Relaxed crystal structures

Y2Te3 (R-3m), relaxed in HSE06+D3:
{"group": "R-3m", "cell": {"a": 4.28, "c": 30.463}, "sites": [["Y", "6c", 0, 0, 0.398], ["Te", "3a", 0, 0, 0], ["Te", "6c", 0, 0, 0.2165]]}

CaIn2P2 (R-3m), relaxed in HSE06+D3:
{"group": "R-3m", "cell": {"a": 3.987, "c": 25.767}, "sites": [["Ca", "3a", 0, 0, 0], ["In", "6c", 0, 0, 0.4468], ["P", "6c", 0, 0, 0.2653]]}

SrIn2P2 (R-3m), relaxed in HSE06+D3:
{"group": "R-3m", "cell": {"a": 4.057, "c": 26.408}, "sites": [["Sr", "3a", 0, 0, 0], ["In", "6c", 0, 0, 0.4481], ["P", "6c", 0, 0, 0.2612]]}

CaIn2P2 (P63/mmc), relaxed in HSE06+D3:
{"group": "P6_3/mmc", "cell": {"a": 3.982, "c": 17.186}, "sites": [["Ca", "2a", 0, 0, 0], ["In", "4f", "2/3", "1/3", 0.1702], ["P", "4f", "1/3", "2/3", 0.102]]}

CaIn2P2 (P-6m2), relaxed in HSE06+D3:
{"group": "P-6m2", "cell": {"a": 3.948, "c": 8.834}, "sites": [["Ca", "1a", 0, 0, 0], ["In", "2i", "2/3", "1/3", 0.3443], ["P", "2h", "1/3", "2/3", 0.2088]]}
